Relaxed point defects in Cu2InAlSe3S (P1)

Each is one defect in a periodic cell, named by the atoms that it adds and removes. Nearby atoms may have rearranged, and its site needn't be the most stable one. Unless it was free, the lattice is the bulk crystal's, which may come from another functional.

One interstitial In atom (Al6Cu12In7S6Se18, charge +3), relaxed in r2SCAN:
49
Lattice="-2.8523 8.4152 -5.608 2.8134 -8.4603 -5.61 -11.2391 -0.0007 -0.0001" pbc="T T T"
S -4.343 1.204 -10.086
Se -7.09 -1.731 -9.956
Se -1.295 -1.58 -9.873
S -9.972 1.354 -9.947
Cu -5.673 2.454 -8.789
Cu -5.615 -3.067 -8.559
Cu -11.296 2.578 -8.597
Cu 0.01 -3.039 -8.484
In -8.599 -0.144 -8.514
In -2.923 -0.1 -8.476
In -7.347 4.233 -7.654
Se -6.994 1.306 -7.062
Se -10.131 4.089 -7.082
Se -7.023 -4.265 -7.009
Se -1.398 -4.29 -7.002
Se -9.996 -1.648 -6.976
Se -4.405 -1.644 -7.037
Se -1.42 1.394 -7.004
Se -4.434 3.991 -6.985
Al -0.124 -5.85 -5.711
Cu -2.724 -2.738 -5.704
Al -0.121 -0.138 -5.7
Cu -8.444 2.838 -5.713
Al -5.785 -5.782 -5.637
Cu -8.47 -2.93 -5.601
Al -5.712 -0.204 -5.633
Cu -2.886 2.708 -5.596
Al -11.537 5.388 -5.513
Al -5.579 5.495 -5.443
Se -4.155 -4.404 -4.549
S -7.21 -1.436 -4.475
Se 1.373 -4.499 -4.388
S -1.479 -1.41 -4.377
Se -9.863 1.297 -4.441
Se -4.24 1.142 -4.327
S -1.645 4.104 -4.296
S -7.102 4.2 -4.34
Cu -8.524 -0.108 -3.053
In -0.109 -2.929 -2.967
Cu -2.791 -0.216 -2.986
In -11.377 2.713 -2.853
In -5.69 2.712 -2.881
In -6.73 -1.738 -2.052
Se -4.047 -1.568 -1.425
Se -9.823 -1.475 -1.401
Se -1.57 1.131 -1.41
Se -7.24 1.226 -1.428
Cu -5.66 -0.16 -0.123
Cu -11.181 0.018 -0.019

One interstitial In atom (Al6Cu12In7S6Se18, charge +1), loosely relaxed in r2SCAN:
49
Lattice="-2.8523 8.4152 -5.608 2.8134 -8.4603 -5.61 -11.2391 -0.0007 -0.0001" pbc="T T T"
Se -7.062 -1.693 -9.965
Se -1.397 -1.715 -9.962
S -4.471 1.17 -9.997
S -9.949 1.329 -9.978
Cu -0.055 -3.165 -8.572
Cu -5.588 -2.989 -8.599
In -2.924 -0.167 -8.559
Cu -5.613 2.541 -8.608
In -8.525 -0.137 -8.516
Cu -11.216 2.532 -8.525
Se -6.904 -4.447 -7.17
Se -1.445 -4.333 -7.015
Se -10.031 -1.67 -6.984
Se -4.402 -1.627 -7.011
Se -1.431 1.302 -7.031
Se -7.031 1.387 -7.025
Se -4.455 3.945 -6.998
Se -10.038 3.919 -6.919
Al -0.307 -5.976 -5.724
Al -5.641 -5.86 -5.667
Al -0.209 -0.208 -5.678
Al -5.519 0.052 -5.726
Cu -2.738 2.871 -5.696
Cu -8.479 8.241 -5.697
Cu -2.835 -2.872 -5.647
Cu -8.436 2.748 -5.565
Al -11.379 5.426 -5.649
Al -5.772 5.414 -5.645
Cu -14.068 8.369 -5.58
Cu -8.537 -1.126 -5.286
In -7.949 -3.668 -4.771
Se -4.146 -4.483 -4.388
S -1.565 -1.482 -4.388
Se -9.917 1.142 -4.4
Se -4.016 1.331 -4.378
S -7.156 4.161 -4.344
S -1.506 4.183 -4.349
Se 0.997 -4.789 -4.146
S -6.708 -0.856 -4.079
Cu -2.831 -0.24 -2.97
In -5.743 -3.012 -2.945
Cu -8.554 -0.133 -2.904
In -11.444 2.642 -2.897
In -5.734 2.655 -2.949
In -0.217 -2.878 -2.848
Se -9.825 -1.483 -1.408
Se -4.186 -1.541 -1.442
Se -7.159 1.145 -1.391
Se -1.6 1.108 -1.37

One interstitial In atom (Al6Cu12In7S6Se18, charge +2, atomic moments summing to 0.7 μB), loosely relaxed in r2SCAN:
49
Lattice="-2.8523 8.4152 -5.608 2.8134 -8.4603 -5.61 -11.2391 -0.0007 -0.0001" pbc="T T T"
Se -7.078 -1.696 -9.963
S -4.456 1.206 -9.978
S -9.953 1.319 -9.994
Se -1.38 -1.702 -9.94
Cu -0.051 -3.18 -8.58
Cu -5.583 -2.973 -8.6
Cu -5.634 2.537 -8.583
Cu -11.205 2.612 -8.609
In -8.54 -0.145 -8.514
In -2.907 -0.137 -8.548
Se -6.881 -4.442 -7.154
Se -1.397 1.352 -7.054
Se -1.448 -4.321 -7.017
Se -10.06 -1.669 -6.991
Se -4.379 -1.635 -7.024
Se -7.041 1.348 -7.002
Se -4.466 3.948 -6.987
Se -10.043 3.952 -6.969
Al -0.302 -5.965 -5.739
Al -5.63 -5.907 -5.679
Al -0.217 -0.181 -5.679
Al -5.553 -0.027 -5.719
Cu -2.77 2.82 -5.687
Al -11.401 5.443 -5.657
Cu -2.839 -2.881 -5.639
Cu -8.446 2.754 -5.599
Al -5.747 5.424 -5.609
Cu -8.486 8.258 -5.636
Cu -14.069 8.356 -5.59
Cu -8.584 -1.173 -5.275
In -7.973 -3.695 -4.856
Se -4.165 -4.497 -4.39
S -1.583 -1.459 -4.398
Se -9.892 1.153 -4.405
Se -4.09 1.285 -4.375
S -7.18 4.169 -4.357
S -1.519 4.165 -4.368
Se 0.979 -4.719 -4.161
S -6.742 -1.085 -4.089
Cu -2.814 -0.206 -2.97
Cu -8.51 -0.142 -2.932
In -11.439 2.651 -2.911
In -5.746 2.688 -2.95
In -5.572 -3.034 -2.797
In -0.258 -2.829 -2.816
Se -9.821 -1.461 -1.417
Se -4.13 -1.469 -1.375
Se -7.133 1.121 -1.411
Se -1.582 1.13 -1.371

S in place of one Cu atom (Al6Cu11In6S7Se18, charge +1), loosely relaxed in r2SCAN:
48
Lattice="-2.8523 8.4152 -5.608 2.8134 -8.4603 -5.61 -11.2391 -0.0007 -0.0001" pbc="T T T"
Se -1.504 -1.719 -10.025
Se -7.065 -1.621 -9.973
S -4.386 1.348 -9.942
S -9.815 1.646 -9.755
Cu -0.104 -3.054 -8.623
Cu -5.646 -2.992 -8.569
In -2.914 -0.162 -8.568
Cu -5.669 2.604 -8.568
Cu -11.356 2.689 -8.47
In -8.51 -0.219 -8.369
Se -7.06 -4.209 -7.01
Se -1.437 -4.233 -6.987
Se -10.122 -1.66 -7.015
Se -4.404 -1.612 -7.02
Se -1.46 1.339 -7.004
Se -7.031 1.362 -6.986
Se -10.008 3.989 -6.976
Se -4.474 3.964 -6.974
S -7.849 -7.809 -5.736
Al -5.673 -5.662 -5.72
Al -5.728 -0.154 -5.658
Cu -2.817 -8.425 -5.629
Al -0.205 -5.742 -5.602
Cu -8.498 -2.815 -5.627
Cu -2.824 -2.764 -5.606
Al -0.169 -0.151 -5.64
Cu -8.494 2.706 -5.584
Cu -2.848 2.784 -5.608
Al -11.376 5.421 -5.61
Al -5.852 5.415 -5.608
Se -4.165 -4.378 -4.362
S -7.125 -1.454 -4.412
Se 1.355 -4.406 -4.341
S -1.534 -1.412 -4.319
Se -9.88 1.154 -4.322
Se -4.247 1.216 -4.332
S -7.241 4.141 -4.335
S -1.548 4.175 -4.348
Cu -8.368 -0.223 -3.023
In -5.723 -2.893 -2.91
Cu -2.898 -0.208 -2.946
In -11.359 2.729 -2.871
In -5.763 2.752 -2.874
In -0.178 -2.909 -2.835
Se -9.667 -1.529 -1.503
Se -4.246 -1.45 -1.367
Se -7.233 1.217 -1.402
Se -1.733 1.268 -1.431

S in place of one Al atom (Al5Cu12In6S7Se18, charge +1), loosely relaxed in r2SCAN:
48
Lattice="-2.8523 8.4152 -5.608 2.8134 -8.4603 -5.61 -11.2391 -0.0007 -0.0001" pbc="T T T"
Cu -0.055 -0.039 -11.21
Se -7.038 -1.632 -9.959
S -9.983 1.369 -9.979
S -4.367 1.375 -9.967
Se -1.436 -1.621 -9.936
Cu -5.582 -2.978 -8.565
Cu 0.037 -2.999 -8.567
Cu -5.64 2.612 -8.556
Cu -11.276 2.65 -8.61
In -8.541 -0.079 -8.519
In -2.93 -0.051 -8.485
Se -6.985 -4.239 -7.029
Se -1.406 -4.232 -7.004
Se -9.939 -1.702 -7.047
Se -4.385 -1.594 -6.991
Se -7.03 1.374 -7.001
Se -1.43 1.532 -7.047
Se -10.043 4.031 -7.011
Se -4.443 4.002 -6.981
Al -5.746 -5.776 -5.666
Al -0.142 -5.772 -5.667
Al -11.38 5.499 -5.651
Cu -2.819 -8.437 -5.602
Cu -8.402 -2.857 -5.64
Cu -2.86 -2.872 -5.573
S -0.252 -0.253 -5.593
Al -5.757 -0.143 -5.647
Cu -8.442 2.822 -5.617
Cu -2.848 2.81 -5.614
Al -5.767 5.495 -5.631
Se 1.379 -4.41 -4.372
S -7.139 -1.423 -4.355
Se -9.761 1.262 -4.355
S -1.523 4.207 -4.362
Se -4.242 -4.454 -4.337
Se -4.24 1.207 -4.341
S -7.157 4.21 -4.348
S -1.695 -1.549 -4.216
Cu -8.453 -0.139 -2.972
In -5.713 -2.874 -2.895
Cu -2.86 -0.187 -2.908
In -11.346 2.744 -2.888
In -5.736 2.752 -2.885
In -0.09 -2.905 -2.841
Se -9.816 -1.395 -1.387
Se -4.223 -1.419 -1.359
Se -7.202 1.219 -1.404
Se -1.585 1.225 -1.398

S in place of one In atom (Al6Cu12In5S7Se18, charge +1), loosely relaxed in r2SCAN:
48
Lattice="-2.8523 8.4152 -5.608 2.8134 -8.4603 -5.61 -11.2391 -0.0007 -0.0001" pbc="T T T"
Se -7.004 -1.614 -9.998
Se -1.437 -1.635 -9.963
S -4.364 1.384 -9.957
S -10.05 1.452 -10.045
Cu -5.652 -3.023 -8.674
Cu -11.259 2.654 -8.632
Cu 0.039 -2.94 -8.522
In -2.93 -0.079 -8.497
Cu -5.735 2.566 -8.531
S -8.57 -0.166 -8.143
Se -6.996 -4.216 -7.039
Se -1.383 -4.201 -7.021
Se -4.418 -1.636 -7.044
Se -7.108 1.314 -6.977
Se -1.401 1.408 -7.022
Se -10.062 4.007 -6.999
Se -4.457 3.969 -7.017
Se -9.947 -1.601 -6.931
Al -5.762 -5.77 -5.665
Al -0.143 -5.745 -5.651
Al -5.765 5.468 -5.659
Cu 2.78 -8.376 -5.586
Cu -8.384 -2.869 -5.582
Cu -2.844 -2.826 -5.622
Al -5.731 -0.205 -5.629
Al -0.157 -0.077 -5.618
Cu -8.48 2.772 -5.621
Cu -2.81 2.841 -5.619
Al -11.378 5.513 -5.639
Cu -8.464 8.403 -5.61
Se -4.226 -4.421 -4.364
Se 1.367 -4.376 -4.366
S -1.535 -1.417 -4.385
Se -4.225 1.217 -4.402
S -7.141 4.164 -4.393
S -7.135 -1.427 -4.321
Se -9.86 1.209 -4.305
S -1.531 4.235 -4.345
Cu -2.826 -0.163 -2.981
In -5.71 -2.908 -2.873
In -0.135 -2.868 -2.871
Cu -8.438 -0.199 -2.916
In -5.713 2.739 -2.891
In -11.373 2.772 -2.865
Se -9.851 -1.4 -1.367
Se -4.183 -1.414 -1.393
Se -7.192 1.233 -1.401
Se -1.63 1.238 -1.4

Se in place of one Cu atom (Al6Cu11In6S6Se19, charge +1), relaxed in r2SCAN:
48
Lattice="-2.8523 8.4152 -5.608 2.8134 -8.4603 -5.61 -11.2391 -0.0007 -0.0001" pbc="T T T"
Se -1.538 -1.763 -9.984
Se -7.06 -1.614 -9.955
S -4.383 1.342 -9.935
S -9.779 1.659 -9.722
Cu -0.078 -3.053 -8.602
Cu -5.646 -2.997 -8.556
Cu -5.657 2.608 -8.564
In -2.922 -0.166 -8.545
Cu -11.345 2.691 -8.477
In -8.51 -0.183 -8.374
Se -7.056 -4.21 -6.992
Se -1.433 -4.235 -6.982
Se -10.108 -1.648 -7.015
Se -4.408 -1.617 -7.007
Se -1.458 1.347 -7.01
Se -7.018 1.372 -6.975
Se -10.023 4.008 -6.969
Se -4.476 3.968 -6.96
Se -7.936 -7.928 -5.883
Al -5.666 -5.668 -5.701
Al -5.725 -0.152 -5.652
Al -0.169 -0.147 -5.653
Cu -2.813 -8.429 -5.621
Al -0.216 -5.73 -5.579
Cu -8.503 -2.814 -5.62
Cu -2.819 -2.767 -5.604
Cu -8.507 2.705 -5.594
Cu -2.846 2.78 -5.607
Al -11.364 5.434 -5.586
Al -5.879 5.401 -5.597
Se -4.155 -4.375 -4.358
S -7.116 -1.458 -4.413
S -1.555 4.189 -4.358
Se 1.352 -4.403 -4.329
S -1.537 -1.403 -4.327
Se -9.88 1.15 -4.328
Se -4.243 1.212 -4.329
S -7.261 4.124 -4.33
Cu -8.319 -0.179 -3.044
In -5.721 -2.898 -2.91
In -0.216 -2.919 -2.852
Cu -2.912 -0.234 -2.947
In -11.334 2.761 -2.901
In -5.756 2.756 -2.878
Se -9.64 -1.537 -1.548
Se -1.754 1.304 -1.473
Se -4.25 -1.454 -1.36
Se -7.218 1.223 -1.391

Se in place of one Al atom (Al5Cu12In6S6Se19, charge +1), relaxed in r2SCAN:
48
Lattice="-2.8523 8.4152 -5.608 2.8134 -8.4603 -5.61 -11.2391 -0.0007 -0.0001" pbc="T T T"
Se -7.032 -1.643 -9.966
S -9.988 1.369 -9.98
S -4.373 1.385 -9.972
Se -1.431 -1.621 -9.941
Cu -5.581 -2.979 -8.564
Cu 0.018 -3.023 -8.579
Cu -5.645 2.61 -8.556
Cu -11.265 2.672 -8.625
In -8.517 -0.066 -8.545
In -2.957 -0.07 -8.511
Se -9.893 -1.732 -7.097
Se -1.473 1.561 -7.096
Se -6.979 -4.236 -7.024
Se -1.408 -4.233 -7.003
Se -4.385 -1.599 -6.987
Se -7.028 1.372 -6.998
Se -10.042 4.026 -7.012
Se -4.453 3.994 -6.975
Al -5.75 -5.781 -5.665
Al -0.137 -5.767 -5.666
Al -11.38 5.494 -5.656
Cu 2.799 -8.454 -5.605
Cu -2.823 -8.433 -5.594
Cu -8.384 -2.854 -5.63
Cu -2.867 -2.887 -5.575
Se -0.218 -0.205 -5.639
Al -5.755 -0.145 -5.644
Cu -8.426 2.841 -5.625
Cu -2.865 2.812 -5.601
Al -5.766 5.494 -5.631
Se 1.379 -4.395 -4.379
S -1.523 4.196 -4.369
Se -4.25 -4.463 -4.336
S -7.137 -1.419 -4.347
Se -4.238 1.202 -4.337
Se -9.72 1.307 -4.314
S -7.147 4.215 -4.344
S -1.74 -1.589 -4.164
Cu -8.438 -0.152 -2.952
In -5.709 -2.877 -2.893
Cu -2.882 -0.186 -2.882
In -11.355 2.762 -2.867
In -5.734 2.752 -2.885
In -0.1 -2.918 -2.832
Se -9.82 -1.402 -1.386
Se -7.197 1.22 -1.398
Se -1.588 1.224 -1.394
Se -4.238 -1.424 -1.34

Se in place of one In atom (Al6Cu12In5S6Se19, charge +1), relaxed in r2SCAN:
48
Lattice="-2.8523 8.4152 -5.608 2.8134 -8.4603 -5.61 -11.2391 -0.0007 -0.0001" pbc="T T T"
Cu -5.653 -0.051 -11.204
Se -1.433 -1.636 -9.952
S -4.352 1.383 -9.96
S -10.07 1.481 -10.02
Se -7.003 -1.626 -9.946
Cu -5.612 -3.039 -8.613
Cu -11.286 2.68 -8.585
Cu 0.023 -2.961 -8.515
Se -8.667 -0.138 -8.489
In -2.928 -0.08 -8.498
Cu -5.672 2.59 -8.531
Se -7.003 -4.234 -7.02
Se -1.407 -4.226 -7.014
Se -4.408 -1.62 -7.024
Se -7.06 1.361 -7.023
Se -1.4 1.393 -7.009
Se -10.047 4.032 -6.982
Se -4.427 3.986 -6.996
Se -10.002 -1.668 -6.913
Al -5.729 -5.752 -5.668
Al -0.139 -5.75 -5.659
Al -5.749 -0.175 -5.652
Cu 2.789 -8.39 -5.579
Cu -8.4 -2.864 -5.576
Cu -2.831 -2.821 -5.611
Al -0.153 -0.115 -5.623
Cu -8.448 2.753 -5.639
Cu -2.806 2.822 -5.598
Al -11.402 5.5 -5.64
Al -5.764 5.473 -5.648
Se 1.364 -4.38 -4.359
S -1.544 -1.413 -4.36
Se -4.236 1.215 -4.388
S -7.154 4.17 -4.388
Se -4.216 -4.416 -4.349
S -7.136 -1.418 -4.338
Se -9.852 1.197 -4.331
S -1.532 4.227 -4.333
Cu -2.838 -0.16 -2.961
In -5.711 -2.884 -2.882
In -0.13 -2.856 -2.868
Cu -8.438 -0.195 -2.935
In -11.36 2.748 -2.876
In -5.729 2.733 -2.886
Se -9.84 -1.391 -1.361
Se -4.193 -1.412 -1.375
Se -7.201 1.216 -1.388
Se -1.614 1.235 -1.396

Cu in place of one S atom (Al6Cu13In6S5Se18, charge +1), relaxed in r2SCAN:
48
Lattice="-2.8523 8.4152 -5.608 2.8134 -8.4603 -5.61 -11.2391 -0.0007 -0.0001" pbc="T T T"
Cu -5.683 -0.088 -11.162
S -4.353 1.35 -9.95
Se -1.444 -1.731 -9.875
Se -7.133 -1.567 -9.853
In -8.82 0.201 -8.717
Cu -5.63 -2.973 -8.555
Cu 0.066 -3.052 -8.476
In -2.969 -0.124 -8.493
Cu -5.655 2.585 -8.548
Cu -11.458 2.815 -8.332
Se -9.973 -1.541 -7.055
Se -1.371 -4.255 -6.96
Se -7.003 -4.229 -6.981
Se -4.393 -1.633 -6.959
Se -1.428 1.325 -6.983
Se -7.08 1.351 -7.048
Se -4.404 3.987 -7.007
Se -9.978 4.045 -6.949
Cu -3.107 8.059 -5.841
Cu -8.413 -2.741 -5.67
Al -5.783 -0.129 -5.684
Al -5.769 5.443 -5.656
Al -5.691 -5.751 -5.647
Al -0.12 -5.787 -5.614
Cu -2.782 -2.817 -5.575
Al -0.085 -0.174 -5.637
Cu -8.379 2.778 -5.594
Cu -2.835 2.777 -5.595
Al -11.35 5.496 -5.581
Cu -7.615 -6.881 -4.617
Se -9.757 -4.41 -4.404
Se -9.825 1.21 -4.355
S -1.528 4.189 -4.352
Se -4.19 -4.417 -4.34
S -7.124 -1.407 -4.348
S -1.471 -1.436 -4.329
Se -4.223 1.193 -4.346
S -7.153 4.21 -4.322
Cu -2.794 -0.193 -2.951
Cu -8.373 -0.123 -2.971
In -5.685 -2.851 -2.894
In -0.06 -2.904 -2.859
In -5.71 2.747 -2.872
In -11.302 2.766 -2.911
Se -9.733 -1.418 -1.402
Se -4.173 -1.407 -1.36
Se -7.177 1.216 -1.365
Se -1.538 1.252 -1.366

Cu in place of one S atom (Al6Cu13In6S5Se18, charge -1), loosely relaxed in r2SCAN:
48
Lattice="-2.8523 8.4152 -5.608 2.8134 -8.4603 -5.61 -11.2391 -0.0007 -0.0001" pbc="T T T"
Cu -5.709 -0.045 -11.139
S -4.305 1.362 -9.957
Se -1.386 -1.631 -9.914
Se -7.287 -1.328 -9.811
Cu -5.617 -2.72 -8.763
Cu -5.684 2.588 -8.595
Cu 0.066 -2.999 -8.473
In -2.93 -0.097 -8.464
In -9.182 0.485 -8.455
Cu -11.285 2.579 -8.081
Se -6.908 -4.106 -7.264
Se -4.374 -1.615 -6.965
Se -7.035 1.365 -6.988
Se -4.414 3.991 -7.035
Se -1.332 -4.266 -6.934
Se -9.964 -1.643 -6.893
Se -1.495 1.272 -6.797
Se -9.974 4.11 -6.843
Al -5.943 -5.826 -5.857
Al -0.033 -5.847 -5.665
Cu -8.293 -2.889 -5.682
Al -5.775 -0.126 -5.666
Al -5.707 5.487 -5.672
Al -0.105 -0.274 -5.556
Cu -8.343 2.807 -5.55
Cu -2.826 -2.881 -5.545
Cu -2.917 2.832 -5.531
Al -11.343 5.62 -5.523
Cu -7.751 -6.667 -4.636
Se -9.465 -4.74 -4.437
Se -4.308 -4.536 -4.437
S -7.098 -1.459 -4.352
S -1.531 4.24 -4.356
S -1.459 -1.562 -4.275
Se -9.838 1.191 -4.348
Se -4.237 1.173 -4.311
S -7.097 4.294 -4.319
Cu -2.852 -0.321 -3.004
Cu -8.371 -0.169 -2.976
In 0.127 -3.09 -2.941
In -5.661 -2.934 -2.916
In -11.308 2.788 -2.917
In -5.707 2.774 -2.867
Se -1.617 1.196 -1.543
Se -9.763 -1.427 -1.435
Se -7.155 1.226 -1.429
Se -4.219 -1.427 -1.343
Cu -0.189 -0.21 -0.29

Cu in place of one S atom (Al6Cu13In6S5Se18, charge -3), relaxed in r2SCAN:
48
Lattice="-2.8523 8.4152 -5.608 2.8134 -8.4603 -5.61 -11.2391 -0.0007 -0.0001" pbc="T T T"
Cu -5.686 0.001 -11.167
S -4.324 1.38 -9.923
Se -1.551 -1.794 -9.802
Se -7.167 -1.422 -9.845
In -9.306 0.102 -8.792
Cu -5.563 -2.801 -8.723
Cu -5.65 2.641 -8.462
Cu 0.153 -2.972 -8.438
In -2.939 -0.071 -8.438
Cu -11.377 2.581 -8.168
Se -6.829 -4.119 -7.189
Se -7.188 1.295 -7.138
Se -4.422 -1.578 -6.962
Se -4.348 4.116 -7.046
Se -1.286 -4.309 -6.946
Se -10.039 4.098 -6.943
Se -9.966 -1.672 -6.76
Se -1.491 1.312 -6.802
Al -0.001 -5.927 -5.664
Al -5.895 -0.084 -5.729
Al -5.778 5.398 -5.695
Al -5.718 -5.744 -5.649
Cu -8.274 -2.952 -5.596
Cu -2.708 -2.798 -5.628
Cu -8.437 2.727 -5.641
Cu -2.882 2.945 -5.555
Al -11.35 5.635 -5.552
Cu -3.178 8.183 -5.58
Al -0.16 -0.243 -5.518
Cu -7.565 -6.717 -4.71
Se -9.254 -5.053 -4.668
Se -4.329 1.246 -4.451
Se -4.094 -4.36 -4.388
S -7.196 4.197 -4.39
S -7.147 -1.414 -4.312
S -1.602 -1.374 -4.283
Se -9.865 1.204 -4.307
S -1.461 4.233 -4.3
In 0.378 -2.91 -3.174
Cu -3.05 -0.201 -3.035
In -5.668 -2.914 -2.94
Cu -8.436 -0.164 -2.877
In -5.703 2.811 -2.913
In -11.286 2.761 -2.762
Se -1.653 1.067 -1.554
Se -7.095 1.287 -1.44
Se -4.252 -1.433 -1.335
Se -9.815 -1.234 -1.171

Cu in place of one S atom (Al6Cu13In6S5Se18, charge -2, atomic moments summing to 0.6 μB), relaxed in r2SCAN:
48
Lattice="-2.8523 8.4152 -5.608 2.8134 -8.4603 -5.61 -11.2391 -0.0007 -0.0001" pbc="T T T"
Cu -5.702 -0.004 -11.153
S -4.312 1.386 -9.937
Se -1.481 -1.713 -9.84
Se -7.196 -1.406 -9.827
Cu -5.569 -2.776 -8.713
In -9.112 0.285 -8.628
Cu -5.645 2.643 -8.523
Cu 0.099 -3.001 -8.445
In -2.946 -0.073 -8.444
Cu -11.351 2.62 -8.136
Se -6.866 -4.126 -7.219
Se -7.101 1.351 -7.057
Se -4.402 -1.589 -6.954
Se -4.399 4.072 -7.008
Se -1.308 -4.286 -6.92
Se -9.964 -1.634 -6.853
Se -10.004 4.107 -6.895
Se -1.498 1.321 -6.817
Cu -3.17 8.139 -5.788
Al 0.007 -5.882 -5.653
Al -5.819 -5.774 -5.747
Cu -8.291 -2.908 -5.655
Al -5.841 -0.105 -5.688
Al -5.762 5.438 -5.664
Cu -2.772 -2.835 -5.573
Al -0.147 -0.236 -5.555
Cu -8.401 2.77 -5.588
Cu -2.904 2.899 -5.535
Al -11.358 5.628 -5.543
Cu -7.633 -6.781 -4.654
Se -9.237 -4.981 -4.638
Se -4.214 -4.439 -4.4
Se -4.297 1.217 -4.378
S -7.14 -1.43 -4.333
S -1.551 -1.425 -4.3
Se -9.851 1.199 -4.338
S -7.158 4.234 -4.336
S -1.496 4.238 -4.318
In 0.242 -3.055 -3.11
Cu -2.97 -0.258 -3.019
In -5.676 -2.9 -2.916
Cu -8.422 -0.168 -2.923
In -5.699 2.798 -2.874
In -11.3 2.765 -2.845
Se -1.651 1.13 -1.565
Se -7.137 1.256 -1.431
Se -4.245 -1.424 -1.327
Se -9.801 -1.329 -1.295

Cu in place of one Se atom (Al6Cu13In6S6Se17, charge +1), relaxed in r2SCAN:
48
Lattice="-2.8523 8.4152 -5.608 2.8134 -8.4603 -5.61 -11.2391 -0.0007 -0.0001" pbc="T T T"
Cu -5.689 -0.029 -11.152
Se -1.449 -1.59 -10.017
S -4.333 1.418 -9.971
Se -7.11 -1.569 -9.877
S -9.941 1.31 -9.868
Cu -0.178 -3.207 -8.825
Cu -5.635 -2.98 -8.609
Cu -11.243 2.687 -8.625
In -2.939 -0.064 -8.496
Cu -5.69 2.578 -8.55
In -8.872 -0.432 -8.188
Se -7.131 1.287 -7.079
Se -6.964 -4.288 -7.004
Se -1.33 -4.105 -6.954
Se -4.416 -1.584 -7.016
Se -1.368 1.405 -7.043
Se -10.019 4.045 -7.016
Se -4.438 4.004 -7.022
Cu -10.34 -2.132 -6.807
Al -0.088 -5.74 -5.662
Al -5.764 -0.08 -5.687
Al -0.101 -0.14 -5.679
Cu -8.42 2.787 -5.659
Al -11.324 5.544 -5.67
Al -5.79 5.488 -5.681
Cu -8.392 -8.371 -5.606
Al -5.721 -5.834 -5.572
Cu -2.883 -2.758 -5.565
Cu -2.806 2.828 -5.633
Cu -8.261 -2.931 -5.533
Se 1.393 -4.3 -4.395
S -7.125 -1.368 -4.363
S -1.529 -1.375 -4.36
Se -9.814 1.198 -4.383
Se -4.22 1.251 -4.372
S -7.167 4.221 -4.378
S -1.45 4.196 -4.398
Se -4.202 -4.411 -4.348
Cu -2.845 -0.154 -2.95
In -5.702 -2.861 -2.908
Cu -8.391 -0.126 -2.929
In -11.311 2.718 -2.899
In -5.704 2.826 -2.902
In -0.125 -2.808 -2.841
Se -9.796 -1.36 -1.383
Se -4.226 -1.375 -1.378
Se -1.582 1.247 -1.403
Se -7.139 1.266 -1.388

Cu in place of one Se atom (Al6Cu13In6S6Se17, charge -1), loosely relaxed in r2SCAN:
48
Lattice="-2.8523 8.4152 -5.608 2.8134 -8.4603 -5.61 -11.2391 -0.0007 -0.0001" pbc="T T T"
S -9.945 1.347 -10.022
S -4.355 1.371 -10.016
Se -7.061 -1.689 -9.938
Se -1.475 -1.619 -9.942
Cu -11.558 2.452 -8.91
Cu -5.622 2.585 -8.581
Cu -5.458 -2.893 -8.493
Cu -0.03 -2.916 -8.519
In -8.57 -0.121 -8.476
In -2.386 0.545 -8.468
Se -4.171 -1.353 -7.126
Se -6.943 -4.172 -6.981
Se -1.466 -4.197 -7.018
Se -7.023 1.357 -6.995
Se -10.302 3.718 -6.967
Se -4.379 3.972 -6.98
Se -10.148 -1.451 -6.938
Cu -1.059 1.919 -6.695
Al -0.211 -5.752 -5.708
Al -5.691 -5.74 -5.655
Cu -8.467 -2.687 -5.684
Al -5.661 -0.184 -5.706
Cu -2.878 -2.721 -5.61
Cu -8.505 2.72 -5.563
Al -11.413 5.396 -5.592
Al -5.747 5.481 -5.614
Cu -8.429 8.352 -5.572
Cu -2.876 8.365 -5.607
Al -0.216 0.142 -5.458
Cu -2.951 2.937 -5.349
Se 1.339 -4.315 -4.502
S -7.059 -1.46 -4.376
S -7.179 4.19 -4.374
Se -4.19 -4.399 -4.337
S -1.525 -1.404 -4.297
Se -4.225 1.187 -4.302
S -1.518 4.222 -4.19
Se -9.677 1.139 -4.107
In -0.108 -2.867 -2.884
Cu -2.844 -0.232 -2.875
In -5.762 2.754 -2.891
In -5.847 -3.066 -2.832
Cu -8.253 -0.31 -2.839
In -11.257 2.722 -2.816
Se -9.774 -1.48 -1.356
Se -4.263 -1.529 -1.399
Se -1.597 1.232 -1.381
Se -7.14 1.216 -1.333

Cu in place of one Se atom (Al6Cu13In6S6Se17, charge -3), loosely relaxed in r2SCAN:
48
Lattice="-2.8523 8.4152 -5.608 2.8134 -8.4603 -5.61 -11.2391 -0.0007 -0.0001" pbc="T T T"
S -10.135 1.271 -9.957
Se -7.041 -1.609 -9.931
Se -1.516 -1.564 -9.885
Cu 0.084 -2.913 -8.702
In -3.383 0.164 -8.59
Cu -5.638 -3.016 -8.481
In -8.603 -0.066 -8.525
Cu -11.238 2.605 -8.445
Cu -5.263 2.234 -8.253
Se -1.421 -3.993 -7.166
Se -9.877 4.148 -7.168
Se -7.042 -4.331 -6.967
Se -9.987 -1.62 -6.964
Se -7.029 1.327 -6.961
Se -1.4 1.32 -6.942
Se -4.421 4.031 -6.893
Se -4.38 -1.743 -6.827
Cu -2.929 -8.335 -5.666
Al -0.276 -5.531 -5.734
Cu -8.505 2.875 -5.651
Al -11.259 5.447 -5.742
Cu -8.412 -2.875 -5.583
Al -5.765 -0.249 -5.606
Al -0.093 -0.096 -5.644
Cu -2.78 2.755 -5.563
Al -5.788 5.571 -5.568
Cu -2.99 8.372 -5.63
Al -5.732 -5.834 -5.495
Cu -2.819 -2.763 -5.336
S -2.199 -6.314 -4.853
Cu -3.851 -4.885 -4.532
Se -9.796 1.21 -4.356
S -1.444 4.228 -4.411
Se 1.346 -4.44 -4.317
S -7.03 -1.574 -4.318
Se -4.296 1.218 -4.307
S -7.173 4.214 -4.332
S -1.442 -1.312 -4.243
In -4.969 -3.01 -3.363
Cu -8.448 -0.365 -3.066
Cu -2.889 -0.172 -2.87
In -11.357 2.725 -2.885
In -0.127 -2.904 -2.84
In -5.806 2.759 -2.784
Se -7.396 1.146 -1.557
Se -9.829 -1.436 -1.367
Se -4.257 -1.366 -1.27
Se -1.707 1.331 -1.338
